Relaxed point defects in MgHf3Pt2 (Fd-3m)

Each is one defect in a periodic cell, named by the atoms that it adds and removes. Nearby atoms may have rearranged, and its site needn't be the most stable one. Unless it was free, the lattice is the bulk crystal's, which may come from another functional.

One Hf vacancy (Hf47Mg16Pt32), relaxed in r2SCAN:
95
Lattice="0 12.2319 0 -12.2319 0 0 0 0 12.2319" pbc="T T T"
Mg -6.111 6.127 0.002
Mg -3.081 9.183 0.013
Mg -9.132 2.997 0.061
Pt -9.645 0.341 0.341
Pt -3.421 6.482 0.348
Pt -11.841 2.671 0.386
Pt -5.777 8.81 0.374
Hf -1.536 4.578 0.808
Hf -7.605 10.794 0.869
Hf -2.267 1.529 1.529
Hf -4.612 3.793 1.53
Hf -10.691 5.293 1.537
Hf -8.353 7.645 1.529
Hf -0.817 7.645 1.529
Hf -10.691 9.997 1.521
Hf -4.612 11.497 1.528
Hf -7.605 4.496 2.189
Hf -1.536 10.712 2.25
Pt -11.841 0.386 2.671
Pt -9.645 2.717 2.717
Pt -5.777 6.48 2.684
Pt -3.421 8.807 2.71
Mg -9.132 0.061 2.997
Mg -3.081 6.107 3.045
Mg -0.048 3.079 3.079
Mg -6.111 9.163 3.056
Pt -2.698 3.431 3.431
Pt -0.371 5.766 3.42
Pt -8.805 9.577 3.408
Pt -6.462 11.825 3.465
Hf -4.612 1.53 3.793
Hf -10.693 7.651 3.858
Hf -7.605 2.189 4.496
Hf -5.34 4.548 4.548
Hf -1.536 0.808 4.578
Hf -9.925 4.584 4.584
Hf -7.639 6.903 4.565
Hf -1.527 8.364 4.586
Hf -11.407 10.723 4.567
Hf -3.897 10.716 4.574
Hf -10.691 1.537 5.293
Hf -4.586 7.631 5.305
Pt -2.674 5.745 5.745
Pt -8.805 11.882 5.713
Pt -0.371 3.42 5.766
Pt -6.476 9.531 5.759
Mg -6.111 0.002 6.127
Mg -3.081 3.045 6.107
Mg -12.211 6.119 6.119
Mg -9.164 9.182 6.108
Pt -3.421 0.348 6.482
Pt -5.777 2.684 6.48
Pt -9.518 6.485 6.485
Pt -11.855 8.826 6.464
Hf -7.639 4.565 6.903
Hf -1.527 10.704 6.926
Hf -8.353 1.529 7.645
Hf -0.817 1.529 7.645
Hf -4.586 5.305 7.631
Hf -6.93 7.645 7.645
Hf -2.247 7.645 7.645
Hf -10.693 11.431 7.638
Hf -10.693 3.858 7.651
Hf -4.586 9.985 7.659
Hf -1.527 4.586 8.364
Hf -7.639 10.725 8.387
Pt -5.777 0.374 8.81
Pt -3.421 2.71 8.807
Pt -11.855 6.464 8.826
Pt -9.518 8.805 8.805
Mg -3.081 0.013 9.183
Mg -6.111 3.056 9.163
Mg -9.164 6.108 9.182
Mg -12.211 9.171 9.171
Pt -6.476 5.759 9.531
Pt -2.674 9.544 9.544
Pt -0.371 11.87 9.524
Pt -8.805 3.408 9.577
Hf -10.691 1.521 9.997
Hf -4.586 7.659 9.985
Hf -1.536 2.25 10.712
Hf -11.407 4.567 10.723
Hf -3.897 4.574 10.716
Hf -1.527 6.926 10.704
Hf -7.639 8.387 10.725
Hf -9.925 10.706 10.706
Hf -5.34 10.742 10.742
Hf -7.605 0.869 10.794
Hf -10.693 7.638 11.431
Hf -4.612 1.528 11.497
Pt -6.462 3.465 11.825
Pt -8.805 5.713 11.882
Pt -0.371 9.524 11.87
Pt -2.698 11.859 11.859
Mg -0.048 12.211 12.211
